Relaxed structures from a DFT study of the reaction Si-C + NH3 → Si-NH2 + H-C of one molecule with one Si-C bond in amorphous silicon oxycarbide with 9% C and no H (modelled as Si42C10O64)

They can include metastable forms, forms that only their symmetry keeps from distorting, and reference structures, such as a clean host or a free molecule. Many lattices were held, and may come from another functional. Learned potentials proposed many of the starting structures, and made any amorphous part.

A cell of the film with the gas or its products, at a minimum along the reaction's path (10 C, 3 H, 1 N, 64 O and 42 Si atoms), relaxed in r2SCAN+rVV10:
120
Lattice="11.4653 -0.0098 0.0348 -0.0104 11.7536 -0.1837 0.0364 -0.1831 11.8966" pbc="T T T"
Si 11.297 8.953 -0.063
Si 0.916 6.317 -0.035
O 1.082 7.928 -0.048
Si 8.111 8.677 0.08
Si 5.118 9.302 0.212
O 3.068 0.328 0.289
Si 2.623 4.031 0.37
O 0.336 10.342 0.538
Si 5.685 4.038 0.629
O 9.298 5.519 0.557
O 1.193 3.419 0.871
C 9.794 8.327 0.94
Si 8.784 4.046 0.986
C 6.79 9.576 1.1
O 3.795 9.22 1.177
C 3.985 4.002 1.613
Si 10.033 6.561 1.56
C 7.912 1.257 1.675
C 0.315 5.952 1.705
C 7.105 4.178 1.827
Si 3.086 0.173 1.887
Si 7.455 11.252 1.908
O 11.153 0.624 2.049
Si 0.216 4.031 2.036
O 4.13 6.833 2.025
O 9.032 10.826 2
Si 0.363 10.932 2.033
C 9.988 3.323 2.164
O 4.543 11.438 2.17
Si 9.811 1.461 2.386
O 6.798 6.945 2.447
O 1.917 11.05 2.423
O 2.9 1.626 2.506
Si 3.725 8.324 2.516
Si 9.582 9.377 2.479
Si 6.805 8.547 2.669
Si 7.01 2.559 2.759
Si 3.955 5.433 2.809
Si 3.96 2.719 2.996
O 2.141 8.157 2.969
Si 6.788 5.47 3.141
O 9.408 6.339 3.058
O 11.039 9.859 3.066
O 5.482 2.162 3.182
Si 1.274 6.74 3.181
O 8.31 8.836 3.363
O 6.746 11.337 3.411
O 0.866 3.613 3.486
Si 5.184 10.862 3.538
O 5.292 5.081 3.642
C 5.225 9.03 3.556
Si 9.469 3.217 3.982
C 2.55 5.701 4.026
O 9.916 1.627 4.067
O 7.844 2.98 4.111
O 0.109 6.797 4.337
O 3.292 3.15 4.447
Si 10.122 6.092 4.51
Si 1.945 4.074 4.604
O 7.497 5.569 4.598
O 10.047 4.474 4.838
O 4.268 11.355 4.787
O 4.645 7.057 5.169
Si 5.526 8.372 5.25
Si 3.14 6.644 5.503
O 9.397 6.878 5.708
O 7.007 7.922 5.701
Si 7.816 6.535 5.849
O 2.198 7.94 5.908
O 1.211 4.114 6.069
Si 4.194 10.75 6.297
O 5.03 9.374 6.396
O 2.708 10.361 6.83
O 3.459 5.812 6.871
O 7.588 5.745 7.214
Si 2.038 8.915 7.231
O 5.002 0.043 7.367
Si 0.964 4.517 7.631
O 0.523 9.269 7.711
O 1.317 6.07 8.041
O 10.897 4.621 8.21
Si 2.888 6.435 8.266
O 2.903 8.058 8.364
O 1.971 3.564 8.494
O 10.403 7.404 8.593
O 9.524 10.151 8.607
O 6.649 1.53 8.725
Si 5.798 0.173 8.751
Si 7.553 5.452 8.79
Si 10.72 8.991 8.753
O 6.877 10.74 8.831
H 2.161 11.141 8.807
O 4.657 3.218 8.873
O 7.15 3.95 9.126
Si 10.509 5.888 9.232
Si 3.29 3.861 9.407
O 3.491 5.504 9.432
O 6.412 6.446 9.38
Si 6.098 2.825 9.533
O 8.955 5.629 9.558
Si 8.297 10.639 9.636
N 2.298 10.783 9.743
O 4.58 0.425 9.806
H 1.421 10.637 10.228
O 11.136 9.174 10.297
O 11.43 5.805 10.604
O 8.309 9.375 10.64
Si 3.649 11.272 10.603
O 8.352 0.27 10.759
O 3.083 3.167 10.861
Si 6.132 6.573 10.964
O 4.841 10.264 11.05
O 5.084 7.737 11.268
C 6.117 2.367 11.374
H 5.299 1.647 11.484
O 5.637 5.155 11.54
O 8.782 2.861 11.576
O 7.531 7.047 11.627
Si 7.814 1.534 11.723
O 2.376 5.397 11.802

A cell of the film after the reaction (10 C, 3 H, 1 N, 64 O and 42 Si atoms), relaxed in r2SCAN+rVV10:
120
Lattice="11.4653 -0.0098 0.0348 -0.0104 11.7536 -0.1837 0.0364 -0.1831 11.8966" pbc="T T T"
O 1.078 7.952 -0.053
Si 11.28 8.966 -0.071
Si 0.91 6.34 -0.049
Si 8.129 8.695 0.097
O 3.112 0.43 0.24
Si 5.215 9.35 0.259
Si 2.616 4.057 0.355
O 9.299 5.536 0.543
O 0.29 10.377 0.502
Si 5.676 4.075 0.615
O 1.187 3.443 0.852
Si 8.777 4.064 0.972
C 9.799 8.348 0.953
O 3.847 9.243 1.159
C 6.853 9.579 1.158
C 3.978 4.027 1.599
Si 10.028 6.574 1.554
C 7.907 1.269 1.661
C 0.31 5.972 1.69
Si 3.1 0.22 1.842
C 7.098 4.2 1.814
Si 7.471 11.271 1.935
O 11.164 0.656 2.034
Si 0.21 4.05 2.019
O 4.147 6.854 2.008
Si 0.369 10.96 1.999
C 9.983 3.341 2.148
O 9.051 10.865 2.076
O 4.545 11.469 2.152
O 1.933 11.066 2.338
Si 9.809 1.476 2.371
O 2.892 1.653 2.499
O 6.812 6.962 2.469
Si 3.745 8.346 2.497
Si 9.606 9.4 2.504
Si 7.005 2.576 2.743
Si 6.844 8.56 2.712
Si 3.954 5.456 2.793
O 2.154 8.177 2.939
Si 3.956 2.745 2.984
O 9.4 6.337 3.047
O 11.08 9.878 3.05
Si 6.787 5.48 3.144
O 5.476 2.186 3.168
Si 1.272 6.767 3.158
O 8.352 8.841 3.405
O 6.735 11.371 3.423
O 0.862 3.631 3.467
Si 5.173 10.889 3.527
O 5.285 5.098 3.634
C 5.237 9.054 3.554
Si 9.467 3.234 3.966
C 2.542 5.723 4.003
O 9.912 1.645 4.052
O 7.841 2.999 4.093
O 0.102 6.823 4.313
O 3.289 3.177 4.434
Si 10.12 6.107 4.498
Si 1.938 4.095 4.585
O 7.49 5.575 4.604
O 10.047 4.488 4.828
O 4.234 11.365 4.764
O 4.633 7.084 5.156
Si 5.516 8.398 5.252
Si 3.127 6.668 5.474
O 9.394 6.894 5.695
O 6.995 7.935 5.703
Si 7.813 6.55 5.847
O 2.178 7.959 5.88
O 1.196 4.131 6.047
Si 4.169 10.776 6.282
O 5.012 9.399 6.394
O 3.441 5.824 6.838
O 2.688 10.381 6.811
O 7.593 5.764 7.215
Si 2.007 8.947 7.19
O 5.007 0.075 7.319
Si 0.941 4.525 7.609
O 0.496 9.267 7.695
O 1.294 6.083 8.007
O 10.878 4.631 8.197
Si 2.863 6.437 8.228
O 2.877 8.065 8.325
O 1.95 3.58 8.475
O 10.369 7.409 8.571
O 9.494 10.151 8.605
Si 5.765 0.173 8.726
O 6.614 1.532 8.732
Si 10.693 8.997 8.738
Si 7.546 5.462 8.788
O 6.852 10.744 8.815
O 4.634 3.228 8.854
O 7.125 3.962 9.108
Si 10.493 5.899 9.219
Si 3.269 3.876 9.386
O 3.471 5.522 9.402
O 6.417 6.469 9.377
Si 6.073 2.838 9.521
O 8.946 5.622 9.565
Si 8.267 10.65 9.631
O 4.514 0.365 9.758
H 2.718 9.278 9.799
N 2.54 10.237 10.075
O 11.118 9.152 10.282
H 1.626 10.345 10.494
O 11.428 5.831 10.584
O 8.326 0.291 10.739
O 8.289 9.402 10.658
Si 3.767 11.194 10.68
O 3.069 3.196 10.844
Si 6.139 6.62 10.959
O 5.134 7.841 11.22
O 5.107 10.441 11.209
C 6.092 2.394 11.362
H 5.265 1.683 11.475
O 5.619 5.213 11.547
O 8.76 2.877 11.565
O 7.538 7.069 11.637
Si 7.791 1.549 11.709
O 2.372 5.425 11.789

A cell of the film with the gas or its products, at a minimum along the reaction's path (10 C, 3 H, 1 N, 64 O and 42 Si atoms), relaxed in r2SCAN+rVV10:
120
Lattice="12.1767 0.158 0.2167 0.1586 11.6059 -0.4266 0.2166 -0.4225 12.1184" pbc="T T T"
Si 0.863 10.452 -0.267
Si 2.352 4.069 0.133
O 7.244 9.369 0.216
Si 4.456 6.007 0.303
C 3.695 2.795 0.569
C 4.902 7.824 0.558
Si 11.824 4.77 0.672
Si 3.131 8.597 0.686
Si 5.419 3.29 0.935
O 6.431 1.99 1.038
O 3.516 0.149 1.06
C 11.404 2.945 1.218
O 10.9 5.971 1.243
C 1.703 7.474 1.155
Si 9.477 2.811 1.293
O 0.599 10.129 1.297
C 8.383 4.499 1.39
C 1.254 4.505 1.631
O 7.462 11.426 1.576
Si 7.685 9.869 1.668
Si 3.155 1.541 1.814
O 3.778 5.734 1.843
O 3.192 9.65 1.916
Si 0.588 8.679 2.021
Si 9.59 5.676 2.073
O 9.214 9.729 2.14
O 1.599 1.718 2.227
Si 7.251 1.365 2.323
Si 2.177 6.014 2.277
Si 5.734 7.724 2.326
O 11.276 8.261 2.259
Si 0.524 2.95 2.379
O 8.953 7.103 2.435
O 8.753 1.972 2.497
O 5.717 3.873 2.453
O 6.416 6.29 2.574
O 6.871 8.851 2.612
Si 7.021 4.784 2.728
Si 9.807 8.416 2.842
O 5.256 10.832 3.044
O 3.96 1.574 3.224
Si 4.087 9.721 3.238
O 10.163 4.894 3.387
O 4.631 8.196 3.446
O 0.966 8.851 3.591
O 6.505 1.469 3.772
O 1.979 6.49 3.863
Si 5.087 0.753 4.045
O 12.208 3.07 4.16
O 7.684 4.54 4.199
O 3.185 10.278 4.421
O 9.769 8.426 4.452
Si 9.239 4.599 4.686
Si 1.13 7.665 4.684
O 9.789 3.197 5.3
O 11.885 7.138 5.302
Si 10.29 7.346 5.537
Si 3.481 11.405 5.545
O 4.699 0.593 5.625
Si 11.4 2.975 5.553
O 9.495 5.915 5.601
O 2.131 0.883 5.891
O 1.714 8.414 6.026
O 11.763 1.632 6.405
O 11.742 4.212 6.556
Si 0.899 0.868 6.945
O 3.341 10.493 6.89
O 0.803 10.896 6.923
O 9.951 8.008 6.954
Si 1.911 9.677 7.061
Si 11.134 4.528 8.02
O 1.46 1.778 8.179
O 9.599 3.977 8.282
O 11.278 6.116 8.256
Si 10.339 7.426 8.394
O 1.877 9.094 8.561
O 2.433 4.349 8.787
O 6.927 3.226 8.957
O 12.102 3.793 9.09
O 11.059 8.689 9.095
Si 1.441 3.087 9.164
Si 8.53 3.198 9.25
O 4.993 4.959 9.171
O 9.048 6.889 9.216
O 3.388 7 9.207
O 9.112 1.69 9.461
Si 3.467 5.381 9.551
Si 2.365 8.168 9.777
Si 5.686 3.708 9.944
O 4.598 2.487 9.957
O 9.897 10.929 10.122
O 6.886 7.828 10.254
O 1.192 7.239 10.423
Si 10.608 9.491 10.424
H 11.354 3.801 10.489
O 3.654 0.151 10.619
Si 8.429 7.415 10.615
Si 9.884 0.927 10.672
O 11.466 1.32 10.673
O 8.48 3.943 10.674
C 1.797 2.478 10.903
Si 3.544 1.735 10.953
H 10.522 5.054 11.079
O 9.542 8.498 11.13
O 5.377 9.841 11.085
N 10.842 4.116 11.324
C 2.727 9.223 11.302
O 11.921 9.722 11.298
Si 3.958 10.586 11.306
H 10.013 3.545 11.388
O 0.61 5.053 11.375
C 3.204 5.239 11.372
Si 6.134 8.491 11.54
Si 1.641 6.243 11.638
Si 0.373 1.451 11.661
O 8.293 6.246 11.737
C 6.009 4.27 11.81
Si 7.814 4.694 11.946
O 1.025 0.02 12.072
O 9.287 1.541 12.055

A cell of the film with the gas or its products, at a minimum along the reaction's path (10 C, 3 H, 1 N, 64 O and 42 Si atoms), relaxed in r2SCAN+rVV10:
120
Lattice="12.1767 0.158 0.2167 0.1586 11.6059 -0.4266 0.2166 -0.4225 12.1184" pbc="T T T"
Si 0.748 10.355 -0.263
Si 2.394 3.976 0.162
O 7.153 9.45 0.236
Si 4.502 5.949 0.326
C 3.735 2.725 0.581
C 4.889 7.78 0.591
Si 3.106 8.533 0.704
Si 5.473 3.215 0.939
Si 11.966 4.759 0.902
O 10.782 5.837 1.04
O 3.446 0.079 1.063
O 6.449 1.889 1.07
C 11.398 2.987 1.148
Si 9.446 2.826 1.232
C 1.71 7.368 1.179
O 0.523 10.008 1.305
C 8.354 4.472 1.374
C 1.312 4.446 1.744
Si 7.728 9.816 1.676
O 7.619 11.385 1.742
Si 3.158 1.478 1.815
O 3.822 5.66 1.867
O 3.151 9.582 1.936
Si 9.572 5.6 2.046
Si 0.578 8.567 2.042
O 9.277 9.574 2.054
O 1.581 1.649 2.173
Si 2.251 5.967 2.342
O 11.302 8.051 2.296
Si 7.298 1.332 2.374
Si 0.522 2.864 2.402
Si 5.746 7.698 2.356
O 8.774 2.015 2.497
O 5.74 3.814 2.455
O 8.955 7.01 2.457
O 6.4 6.25 2.603
O 6.912 8.796 2.625
Si 7.026 4.75 2.725
Si 9.829 8.309 2.867
O 5.244 10.799 3.019
O 3.933 1.521 3.238
Si 4.068 9.696 3.244
O 10.228 4.826 3.327
O 4.644 8.185 3.47
O 0.981 8.782 3.597
O 6.493 1.448 3.793
O 2.048 6.451 3.911
Si 5.083 0.711 4.052
O 12.196 2.927 4.156
O 7.742 4.495 4.167
O 3.164 10.275 4.418
O 9.801 8.373 4.469
Si 9.299 4.557 4.652
Si 1.148 7.611 4.709
O 9.823 3.152 5.284
O 11.913 7.072 5.285
O 4.701 0.534 5.632
Si 11.403 2.823 5.568
O 9.546 5.867 5.551
Si 10.324 7.311 5.598
Si 3.482 11.358 5.583
O 2.149 0.856 6.012
O 1.735 8.362 6.04
O 11.729 1.431 6.351
O 11.856 3.961 6.628
O 3.359 10.405 6.903
Si 0.858 0.797 6.997
O 9.997 7.967 6.998
O 0.823 10.825 6.994
Si 1.924 9.603 7.095
O 11.225 6.036 7.93
Si 11.156 4.441 8.01
O 1.275 1.784 8.226
O 9.608 3.925 8.215
Si 10.327 7.295 8.486
O 1.883 8.983 8.583
O 2.374 4.295 8.844
O 8.782 6.941 8.97
O 11.046 8.668 9.05
O 7.053 3.293 9.133
Si 1.321 3.075 9.242
O 4.975 4.857 9.182
Si 8.666 3.213 9.329
O 12.007 3.882 9.278
O 3.4 6.914 9.257
O 9.129 1.665 9.451
Si 3.461 5.289 9.576
Si 2.359 8.07 9.808
O 4.671 2.397 9.987
Si 5.718 3.662 9.997
O 9.934 10.941 10.069
H 11.836 6.119 10.205
O 6.725 7.819 10.247
N 10.864 6.374 10.332
Si 10.532 9.463 10.345
Si 8.283 7.4 10.429
H 10.368 5.494 10.492
O 1.219 7.08 10.456
O 3.587 0.085 10.616
Si 9.905 0.926 10.659
O 11.476 1.343 10.65
O 8.891 3.956 10.761
Si 3.565 1.671 10.947
C 1.822 2.41 10.937
O 9.328 8.554 10.948
O 5.281 9.794 11.094
H 10.827 6.863 11.226
C 2.647 9.148 11.323
O 11.802 9.567 11.337
Si 3.866 10.522 11.308
O 0.603 4.862 11.441
C 3.232 5.136 11.41
Si 0.369 1.417 11.644
O 8.225 6.256 11.61
Si 6.078 8.482 11.574
Si 1.663 6.094 11.679
C 6.086 4.204 11.806
Si 7.924 4.671 11.889
O 0.884 -0.07 12.083
O 9.293 1.463 12.064

A cell of the film with the gas or its products, at a minimum along the reaction's path (10 C, 3 H, 1 N, 64 O and 42 Si atoms), relaxed in r2SCAN+rVV10:
120
Lattice="12.1767 0.158 0.2167 0.1586 11.6059 -0.4266 0.2166 -0.4225 12.1184" pbc="T T T"
Si 0.907 10.377 -0.341
Si 2.266 4.058 0.088
O 7.25 9.294 0.224
Si 4.395 5.997 0.256
C 3.647 2.843 0.547
Si 11.781 5.19 0.611
C 4.87 7.799 0.553
Si 3.125 8.588 0.651
Si 5.39 3.328 0.902
H 11.714 3.374 0.934
O 6.369 2.016 0.965
O 3.563 0.179 1.059
Si 9.504 2.891 1.091
C 1.64 7.489 1.089
O 10.76 6.254 1.196
O 0.611 10.136 1.232
C 11.414 2.433 1.365
C 8.314 4.583 1.376
O 7.434 11.45 1.429
C 1.063 4.508 1.534
Si 7.642 9.9 1.653
Si 3.21 1.574 1.807
O 3.662 5.681 1.774
O 3.175 9.669 1.852
Si 0.566 8.716 1.999
Si 9.498 5.774 2.054
Si 7.276 1.397 2.202
Si 2.082 6.022 2.206
O 9.148 9.792 2.203
O 1.686 1.744 2.304
O 8.732 2.068 2.337
Si 5.684 7.751 2.346
O 11.235 8.376 2.335
Si 0.487 2.837 2.418
O 5.687 3.905 2.421
O 6.333 6.318 2.65
O 8.893 7.171 2.565
O 6.807 8.896 2.605
Si 6.987 4.817 2.719
Si 9.76 8.497 2.916
O 5.249 10.867 2.987
O 4.051 1.648 3.186
Si 4.046 9.794 3.189
O 10.184 4.914 3.275
O 4.559 8.26 3.437
O 1.033 8.87 3.545
O 6.585 1.459 3.691
O 1.918 6.466 3.794
Si 5.158 0.787 3.989
O 12.268 3.136 4.208
O 7.708 4.562 4.167
O 3.129 10.45 4.315
O 9.767 8.524 4.523
Si 9.279 4.619 4.604
Si 1.152 7.683 4.642
O 9.834 3.236 5.248
O 11.899 7.214 5.304
O 9.554 5.935 5.511
Si 10.299 7.387 5.543
O 4.762 0.643 5.568
Si 11.418 2.977 5.579
Si 3.363 -0.104 5.916
O 2.201 1.012 5.959
O 1.816 8.411 5.955
O 11.764 1.569 6.325
O 11.769 4.123 6.677
O 3.434 10.513 6.783
O 0.879 10.883 6.829
Si 0.898 0.878 6.919
O 9.926 7.979 6.977
Si 2.013 9.693 6.966
Si 11.088 4.501 8.102
O 1.294 1.791 8.204
O 9.524 4.011 8.226
O 11.278 6.095 8.254
Si 10.341 7.397 8.407
O 2.012 9.146 8.479
O 2.297 4.323 8.786
O 6.93 3.214 9.02
O 4.917 4.898 9.104
O 3.39 6.957 9.12
O 11.088 8.658 9.085
Si 1.286 3.079 9.213
O 9.044 6.888 9.23
Si 8.543 3.223 9.268
O 11.925 3.782 9.29
O 9.162 1.721 9.405
Si 3.397 5.338 9.482
Si 2.455 8.195 9.684
O 4.552 2.486 9.941
Si 5.646 3.7 9.926
O 9.867 10.901 10.016
O 6.87 7.841 10.231
O 1.22 7.35 10.312
Si 10.605 9.494 10.378
O 3.684 0.156 10.617
Si 9.862 0.895 10.62
Si 8.419 7.444 10.613
O 11.473 1.192 10.694
O 8.576 4.027 10.664
Si 3.508 1.736 10.94
C 1.725 2.445 10.917
H 11.151 3.241 11.117
O 9.542 8.524 11.114
O 5.408 9.851 11.119
O 0.435 5.288 11.207
C 3.121 5.239 11.313
C 2.79 9.193 11.254
O 11.915 9.766 11.253
Si 3.989 10.599 11.314
H 10.222 4.487 11.38
Si 1.621 6.337 11.517
Si 6.129 8.471 11.539
Si 0.396 1.26 11.672
O 8.249 6.293 11.745
C 5.977 4.292 11.759
N 10.761 3.784 11.892
Si 7.797 4.731 11.912
O 1.227 -0.085 11.956
O 9.215 1.49 11.971

A cell of the film after the reaction (10 C, 3 H, 1 N, 64 O and 42 Si atoms), relaxed in r2SCAN+rVV10:
120
Lattice="12.1767 0.158 0.2167 0.1586 11.6059 -0.4266 0.2166 -0.4225 12.1184" pbc="T T T"
Si 0.871 10.544 -0.353
Si 2.31 4.074 0.034
O 7.277 9.289 0.228
Si 4.429 6.014 0.259
C 3.652 2.845 0.54
Si 11.879 5.073 0.517
C 4.878 7.823 0.545
Si 3.123 8.637 0.631
Si 5.383 3.311 0.922
O 6.345 1.979 1.032
O 10.674 5.971 1.001
O 3.529 0.197 1.054
C 1.669 7.519 1.064
O 0.577 10.17 1.211
Si 9.392 2.698 1.356
C 8.331 4.448 1.425
C 11.278 2.335 1.529
C 1.088 4.518 1.481
O 7.336 11.393 1.533
Si 7.647 9.855 1.673
Si 3.14 1.587 1.792
O 3.675 5.698 1.769
Si 0.543 8.721 1.926
O 3.16 9.676 1.869
H 11.209 1.345 2.028
Si 9.506 5.679 2.026
Si 2.091 6.051 2.174
O 11.24 8.252 2.151
O 9.176 9.762 2.156
Si 7.139 1.325 2.315
O 1.613 1.798 2.26
Si 5.689 7.729 2.327
Si 0.446 2.93 2.372
O 8.904 7.124 2.388
O 8.627 1.908 2.546
O 5.665 3.879 2.452
O 6.355 6.288 2.588
O 6.822 8.855 2.629
Si 6.973 4.78 2.736
Si 9.786 8.421 2.792
O 5.205 10.839 3.046
O 3.941 1.61 3.204
Si 4.027 9.74 3.209
O 10.182 4.993 3.34
O 4.559 8.209 3.422
O 0.905 8.868 3.505
O 6.451 1.455 3.781
O 1.9 6.501 3.759
Si 5.031 0.762 4.037
O 12.273 3.216 4.184
O 7.687 4.569 4.188
O 9.782 8.435 4.399
O 3.102 10.332 4.36
Si 9.251 4.653 4.641
Si 1.088 7.693 4.607
O 9.819 3.256 5.235
O 11.869 7.156 5.274
Si 11.416 3.039 5.543
Si 10.278 7.378 5.515
O 4.655 0.618 5.613
O 9.487 5.949 5.58
O 2.092 0.936 5.846
Si 3.269 -0.159 5.92
O 1.7 8.445 5.935
O 11.724 1.647 6.33
O 11.759 4.223 6.598
O 3.32 10.523 6.823
O 0.778 10.918 6.845
Si 0.852 0.899 6.889
O 9.926 8.052 6.921
Si 1.893 9.708 6.974
Si 11.139 4.574 8.05
O 1.381 1.834 8.113
O 11.258 6.17 8.207
O 9.629 3.972 8.295
Si 10.305 7.462 8.367
O 1.917 9.142 8.473
O 2.456 4.368 8.714
Si 1.439 3.124 9.118
O 7.039 3.328 9.107
O 3.441 7.038 9.144
O 11.02 8.724 9.069
O 12.106 3.897 9.153
O 5.019 4.977 9.158
O 9.018 6.908 9.182
Si 8.643 3.21 9.349
O 9.106 1.658 9.488
Si 3.483 5.41 9.479
Si 2.449 8.255 9.688
O 4.627 2.519 9.945
Si 5.707 3.743 9.967
O 6.896 7.834 10.248
O 9.711 10.838 10.163
O 1.242 7.378 10.305
Si 10.574 9.476 10.429
O 3.736 0.178 10.599
Si 8.439 7.389 10.617
Si 9.815 0.826 10.698
O 11.418 1.028 10.667
H 11.595 3.743 10.67
C 1.792 2.484 10.834
O 8.811 3.924 10.798
Si 3.541 1.756 10.909
O 5.423 9.865 11.139
O 0.477 5.339 11.187
O 9.598 8.409 11.162
C 2.762 9.282 11.247
O 11.912 9.799 11.237
C 3.167 5.272 11.3
Si 4.003 10.629 11.305
Si 1.656 6.371 11.504
Si 6.151 8.482 11.54
N 11.451 3.38 11.628
H 10.433 3.31 11.654
O 8.248 6.219 11.725
Si 12.397 1.671 11.847
C 6.036 4.271 11.795
Si 7.883 4.648 11.937
O 1.095 0.099 12
O 9.23 1.469 12.086

A cell of the film with the gas or its products, at a minimum along the reaction's path (10 C, 3 H, 1 N, 64 O and 42 Si atoms), relaxed in r2SCAN+rVV10:
120
Lattice="11.5211 0.0333 0.2848 0.0338 11.5168 0.5109 0.2905 0.5199 11.7174" pbc="T T T"
O 0.359 8.753 0.465
Si 11.068 0.723 0.576
Si 7.952 7.383 0.624
O 4.885 2.607 0.823
C 4.339 5.463 0.865
O 9.737 1.318 1.313
O 1.635 4.429 1.395
Si 0.422 3.307 1.481
O 7.004 4.433 1.504
O 11.349 6.418 1.506
O 2.717 1.22 1.565
Si 9.971 5.561 1.635
O 6.652 7.021 1.554
O 8.711 8.408 1.661
Si 5.926 5.639 1.867
O 10.477 4.062 1.959
Si 0.547 9.247 1.989
Si 3.993 2.106 2.074
Si 2.97 5.087 2.122
C 0.263 11.082 2.138
O 7.414 1.391 2.322
Si 1.488 0.621 2.494
O 1.995 8.82 2.55
Si 8.922 1.015 2.654
O 9.248 6.207 2.929
O 4.88 1.084 2.967
C 0.759 2.28 3.055
C 3.586 3.622 3.138
O 2.613 6.4 3.057
Si 9.181 7.837 3.122
O 5.574 5.544 3.446
Si 6.326 1.555 3.492
C 10.752 8.65 3.601
O 9.066 10.95 3.559
Si 2.478 7.873 3.774
Si 10.576 10.455 3.812
O 6.3 3.095 3.902
O 9.551 1.709 3.979
Si 2.097 3.159 4.072
Si 5.103 4.136 4.117
O 2.18 11.171 4.157
O 8.11 7.997 4.311
O 3.904 8.505 4.269
Si 10.898 2.336 4.599
O 6.815 0.717 4.746
O 1.403 4.517 4.662
O 10.436 3.826 5.074
O 11.299 10.803 5.239
O 2.564 2.158 5.278
Si 11.184 7.974 5.323
C 1.412 8.396 5.326
Si 1.349 10.311 5.285
O 11.013 6.357 5.401
O 5.037 4.271 5.724
Si 11.504 4.859 5.692
O 3.582 6.427 5.684
O 5.882 7.638 5.673
Si 4.318 7.9 5.715
Si 7.362 8.217 5.7
O 11.566 1.685 5.97
O 7.305 9.8 5.958
Si 1.553 1.33 6.237
O 4.924 10.867 6.377
Si 6.525 11.139 6.354
Si 4.154 5.234 6.639
O 10.31 8.569 6.598
C 1.917 11.034 6.854
O 0.258 4.518 6.979
O 8.059 7.493 6.969
O 2.937 4.37 7.208
Si 1.839 8.028 7.186
C 3.646 8.586 7.363
Si 3.684 10.514 7.366
O 7.128 11.688 7.743
O 1.836 1.736 7.789
O 4.968 6.022 7.794
O 1.619 6.535 7.794
Si 9.23 8.25 7.787
Si 1.556 4.904 7.867
O 0.838 8.934 8.172
Si 0.897 10.544 8.346
Si 4.597 7.431 8.532
O 8.644 9.63 8.463
O 3.951 11.518 8.672
O 11.039 11.425 8.828
Si 2.64 0.764 8.855
O 9.774 7.285 8.962
O 5.941 8.203 9.005
Si 7.789 10.933 8.999
O 1.556 4.174 9.296
Si 10.279 0.804 9.492
O 10.457 2.423 9.455
O 1.728 10.98 9.696
O 8.755 11.924 9.832
O 3.842 6.931 9.879
O 10.667 5.028 9.956
O 6.536 10.537 9.97
O 2.837 1.756 10.093
H 9.505 9.437 10.096
Si 10.32 6.588 10.329
O 0.285 7.187 10.397
Si 6.187 9.019 10.393
Si 2.207 3.242 10.459
Si 10.529 3.563 10.643
H 11.013 9.475 10.725
O 3.598 4.073 10.794
O 6.494 4.694 10.865
N 10.043 9.274 10.935
O 7.564 8.52 11.029
O 9 3.648 11.325
Si 4.012 7.338 11.449
O 4.922 8.719 11.382
C 0.588 2.937 11.515
O 10.909 11.938 11.476
Si 4.992 4.436 11.578
H 9.784 9.975 11.624
Si 7.959 4.846 11.714
C 9.163 6.368 11.814
Si 0.9 7.709 11.787
O 2.489 7.567 11.915

A cell of the film after the reaction (10 C, 3 H, 1 N, 64 O and 42 Si atoms), relaxed in r2SCAN+rVV10:
120
Lattice="11.5211 0.0333 0.2848 0.0338 11.5168 0.5109 0.2905 0.5199 11.7174" pbc="T T T"
O 2.294 7.151 0.399
Si 11.054 0.823 0.55
O 4.814 2.607 0.811
Si 7.754 7.349 0.809
C 4.317 5.484 0.909
O 11.258 6.394 1.166
O 9.727 1.391 1.315
Si 0.411 3.372 1.508
O 1.607 4.512 1.456
O 2.698 1.274 1.559
O 6.815 4.334 1.647
Si 9.934 5.582 1.645
O 8.684 8.412 1.631
O 6.495 7.069 1.784
Si 0.582 9.314 1.908
O 10.471 4.11 2.027
Si 5.832 5.619 1.991
Si 3.973 2.132 2.098
C 0.28 11.15 2.076
Si 2.953 5.139 2.169
O 7.405 1.454 2.338
Si 1.48 0.671 2.483
O 2.026 8.906 2.516
Si 8.917 1.071 2.657
O 4.874 1.109 2.975
O 9.402 6.295 2.995
C 0.743 2.32 3.064
O 2.61 6.462 3.095
Si 9.225 7.916 3.101
C 3.571 3.646 3.169
Si 6.318 1.567 3.52
C 10.805 8.726 3.509
O 9.091 11.001 3.532
O 5.501 5.545 3.57
Si 2.51 7.964 3.748
Si 10.615 10.528 3.751
O 9.532 1.762 3.989
O 6.266 3.08 4.015
Si 2.073 3.195 4.085
O 2.213 11.232 4.132
Si 5.064 4.116 4.209
O 8.122 8.07 4.262
O 3.952 8.536 4.271
Si 10.88 2.392 4.606
O 6.841 0.693 4.733
O 1.389 4.564 4.664
O 10.419 3.893 5.061
Si 11.23 8.054 5.217
O 11.341 10.905 5.168
O 2.546 2.212 5.299
C 1.443 8.475 5.279
Si 1.372 10.388 5.261
O 11.043 6.446 5.392
Si 11.485 4.929 5.678
O 3.598 6.454 5.714
O 5.911 7.615 5.687
Si 4.35 7.918 5.72
Si 7.384 8.223 5.669
O 5.024 4.266 5.816
O 11.547 1.752 5.982
O 7.285 9.792 5.96
Si 1.533 1.382 6.251
O 10.278 8.782 6.346
O 4.942 10.927 6.415
Si 6.55 11.144 6.369
Si 4.146 5.268 6.689
C 1.92 11.092 6.849
O 8.141 7.518 6.911
O 0.222 4.567 6.968
Si 1.85 8.085 7.128
O 2.918 4.395 7.221
C 3.653 8.632 7.363
Si 3.685 10.574 7.379
Si 9.369 8.31 7.609
O 1.603 6.578 7.712
O 7.217 11.651 7.741
O 1.817 1.782 7.803
Si 1.535 4.943 7.834
O 4.922 6.056 7.869
O 0.814 8.993 8.081
Si 0.883 10.597 8.342
O 10.218 7.184 8.417
O 8.77 9.584 8.475
Si 4.567 7.485 8.577
O 3.946 11.577 8.691
O 11.075 11.557 8.813
Si 2.621 0.81 8.87
O 5.934 8.235 9.033
Si 7.913 10.908 8.99
O 8.779 0.457 9.294
O 1.49 4.23 9.274
Si 10.308 0.948 9.475
O 10.449 2.592 9.479
O 1.735 11 9.689
O 3.821 7.029 9.948
Si 10.897 7.012 9.887
O 6.67 10.521 9.983
O 2.783 1.818 10.105
O 10.7 5.353 10.143
O 0.897 7.225 10.183
H 9.279 8.689 10.311
Si 6.211 9.044 10.417
Si 2.158 3.314 10.454
N 10.196 8.389 10.598
Si 10.529 3.78 10.653
O 3.539 4.154 10.792
O 10.897 0.518 10.933
O 6.437 4.672 10.927
O 7.518 8.462 11.134
H 9.273 6.47 11.156
O 8.986 3.753 11.317
O 4.951 8.79 11.425
H 10.485 8.888 11.429
C 0.563 3.055 11.522
Si 4.053 7.404 11.521
Si 4.926 4.46 11.611
Si 1.044 7.745 11.704
Si 7.829 4.783 11.869
C 8.852 6.286 12.126
O 0.659 9.29 12.111
